Crystal record: CaAu4ZnIn (I-4m2)

CaAu4ZnIn was modelled from SrAu4ZnIn (I-4m2; itself a constructed crystal) by replacing Sr by Ca.

How was it computed?
The geometry is from PBEsol (our DFT code, 420 eV cutoff) under symmetry constraints. Values from the hybrid HSE06 (our DFT code) and the machine-learned potential SevenNet-l3i5 follow a separate relaxation.

Computing times, on virtual CPUs of a shared AMD EPYC server
Method | k-points | One run
PBEsol (our DFT code) | 8×8×8 | 53 s on 1 CPU
r2SCAN (our DFT code) | 8×8×8 | 82 s on 1 CPU
HISS (our DFT code) | 7×7×7 | 59 s on 8 CPUs
HSE06 (our DFT code) | 7×7×7 | 61 s on 8 CPUs
SevenNet-l3i5 | n/a | under 1 s on 1 CPU
One run is the wall time to compute the 7-atom cell from scratch, at fixed geometry with those k-points, plus any analysis of its bands, orbitals and charges, which differs between methods.

HSE06 tends to make a metal's bands too wide and its moments too large, so a GGA is often nearer to measurement. The density of states is a broadened average over interpolated bands, and can be 20% or more from the value at the Fermi level itself.

Where are the atoms?
data_CaAu4ZnIn
_symmetry_space_group_name_H-M 'I-4m2'
_symmetry_Int_Tables_number 119
_cell_length_a 7.008
_cell_length_b 7.008
_cell_length_c 5.406
_cell_angle_alpha 90
_cell_angle_beta 90
_cell_angle_gamma 90
loop_
_atom_site_label
_atom_site_fract_x
_atom_site_fract_y
_atom_site_fract_z
Zn1 0.5 0 0.25
Ca1 0 0 0
In1 0 0.5 0.25
Au1 0.3014 0.3014 0

What is known of its stability?
At 0 K, PBEsol finds an imaginary vibration in a supercell of 56 atoms, which may only come from too few k-points, though HSE06 finds no imaginary vibration at the zone centre.

What does the calculation predict?
Property | PBEsol | HSE06 | SevenNet-l3i5
Formation energy (eV/atom) | −0.445 | −0.453 | −0.458
Volume per atom (Å³) | 18.96 | 19.65 | 20.23
Bulk modulus (GPa) | 106 | 93 | 85
Density of states at E_F (states/eV per atom) | 0.37 | 0.33 | n/a
Shear modulus (GPa) | 24 | 20 | 12
Debye temperature from elasticity (K) | 173 | 159 | 123

It has no band gap in PBEsol. It has none in HISS or HSE06 either. GAM in the program VASP disagrees on the formation energy, giving −0.242 eV/atom.